Relaxed structures: AgTaO3/SrSnO3 on SrHf0.5Ge0.5O3(001)

Each layer is strained to the substrate's lattice, and an alloy is one ordered cell. In a superlattice, the layers' middles were held while the interfaces relaxed.

Bulk AgTaO3, strained in its (001) plane, started from a⁻a⁻c⁺ tilts (AgTaO3), relaxed in r2SCAN:
{"group": "Pnma", "cell": {"a": 5.579, "b": 7.829, "c": 5.579}, "sites": [["Ag", "4c", 0.0059, 0.75, 0.4983], ["O", "4c", 0.006, 0.25, 0.0612], ["O", "8d", 0.2296, 0.0308, 0.7293], ["Ta", "4a", 0, 0, 0]]}

Bulk AgTaO3, strained in its (001) plane, started from a⁻a⁻c⁻ tilts (AgTaO3), relaxed in r2SCAN:
{"group": "C2/c", "cell": {"a": 9.55, "b": 5.579, "c": 5.579, "beta": 124.87}, "sites": [["Ag", "4e", 0, 0.2501, 0.75], ["O", "4e", 0, 0.3086, 0.25], ["O", "8f", 0.2207, 0.0249, 0.746], ["Ta", "4d", 0.25, 0.25, 0.5]]}

Bulk SrSnO3, strained in its (001) plane, started from a⁻a⁻c⁺ tilts (SrSnO3), relaxed in r2SCAN:
{"group": "Pnma", "cell": {"a": 5.579, "b": 8.278, "c": 5.579}, "sites": [["O", "4c", 0.0087, 0.25, 0.0528], ["O", "8d", 0.2031, 0.0282, 0.703], ["Sn", "4a", 0, 0, 0], ["Sr", "4c", 0.0259, 0.75, 0.4958]]}

A superlattice of the two layers (11 Ag, 72 O, 13 Sn, 13 Sr and 11 Ta atoms), relaxed in r2SCAN:
120
Lattice="5.579 0 0 0 5.579 0 0 0.3263 48.6032" pbc="T T T"
O 4.447 3.922 0.044
Ta 0.021 5.539 0.006
O 3.97 1.075 0.056
Ag 5.578 2.776 1.923
O 0.305 5.59 1.939
Ag 2.796 5.565 1.934
O 2.453 2.805 1.984
O 4.364 1.606 3.688
O 4.029 4.395 3.693
Ta 2.807 2.767 3.899
Ta 0.001 5.558 3.932
O 1.554 1.28 4.142
O 1.244 4.084 4.143
Ag 2.787 0.063 5.875
O 5.253 0.089 5.876
O 3.11 2.876 5.877
Ag 5.577 2.85 5.871
O 1.256 1.651 7.606
O 1.534 4.441 7.606
Ta 0 0.119 7.836
Ta 2.789 2.909 7.836
O 4.045 1.376 8.065
O 4.323 4.166 8.065
O 0.327 0.149 9.794
Ag 2.789 0.149 9.794
Ag 0 2.938 9.794
O 2.463 2.938 9.794
O 4.323 1.711 11.524
O 4.045 4.5 11.524
Ta 0 0.179 11.753
Ta 2.789 2.968 11.753
O 1.534 1.436 11.983
O 1.256 4.225 11.983
Ag 2.79 0.208 13.712
O 5.252 0.208 13.712
Ag 0 2.998 13.712
O 3.116 2.998 13.712
O 1.556 4.588 15.447
O 1.233 1.799 15.46
Ta 0.008 0.189 15.668
Ta 2.788 2.98 15.67
O 4.03 1.487 15.893
O 4.342 4.272 15.89
O 0.288 0.279 17.632
Ag 2.772 0.27 17.602
O 2.492 3.096 17.629
Ag 5.573 3.058 17.645
O 4.331 1.89 19.437
O 3.969 4.729 19.436
Ta 5.55 0.335 19.599
Ta 2.751 3.125 19.603
O 1.561 1.561 19.779
O 1.246 4.383 19.808
O 5.364 0.3 21.54
O 3.029 3.162 21.542
Sr 2.768 0.347 21.659
Ag 5.54 3.174 21.706
O 1.095 2.024 23.428
Sn 5.557 0.344 23.639
Sn 2.783 3.127 23.64
O 1.683 4.831 23.6
O 3.849 1.419 23.726
O 4.417 4.279 23.869
Sr 2.777 0.312 25.721
O 0.138 0.43 25.716
O 2.633 3.045 25.717
Sr 0.012 3.1 25.719
O 3.888 4.803 27.708
Sn 0.011 0.326 27.792
O 4.496 2.029 27.773
Sn 2.782 3.103 27.792
O 1.076 4.188 27.816
O 1.723 1.39 27.895
Sr 2.816 0.297 29.876
O 5.53 0.306 29.875
Sr 5.575 3.105 29.869
O 2.828 3.152 29.875
Sn 0 0.327 31.954
O 3.864 1.401 31.954
O 1.074 2.042 31.954
Sn 2.789 3.117 31.954
O 4.505 4.191 31.954
O 1.715 4.832 31.954
O 0 0.327 34.035
Sr 2.79 0.327 34.035
Sr 0 3.116 34.035
O 2.789 3.116 34.035
Sn 0 0.327 36.116
O 1.715 1.401 36.116
O 4.505 2.042 36.116
Sn 2.789 3.116 36.116
O 1.074 4.191 36.116
O 3.864 4.831 36.116
O 0 0.327 38.197
Sr 2.789 0.327 38.197
Sr 0 3.116 38.197
O 2.79 3.116 38.197
Sn 0.005 0.329 40.28
O 3.87 1.409 40.308
O 1.071 2.046 40.261
Sn 2.785 3.119 40.279
O 4.499 4.197 40.304
O 1.72 4.836 40.258
O 0.085 0.307 42.364
Sr 2.773 0.344 42.359
Sr 0.019 3.136 42.357
O 2.703 3.108 42.365
Sn 5.568 0.324 44.446
O 4.506 2.035 44.35
Sn 2.8 3.112 44.445
O 3.864 4.827 44.363
O 1.691 1.417 44.531
O 1.097 4.21 44.539
Sr 2.803 0.32 46.51
O 2.991 3.072 46.514
Sr 5.57 3.111 46.51
O 5.387 5.879 46.544
O 1.188 1.824 48.296
O 1.538 4.66 48.28
Sn 2.78 3.075 48.589
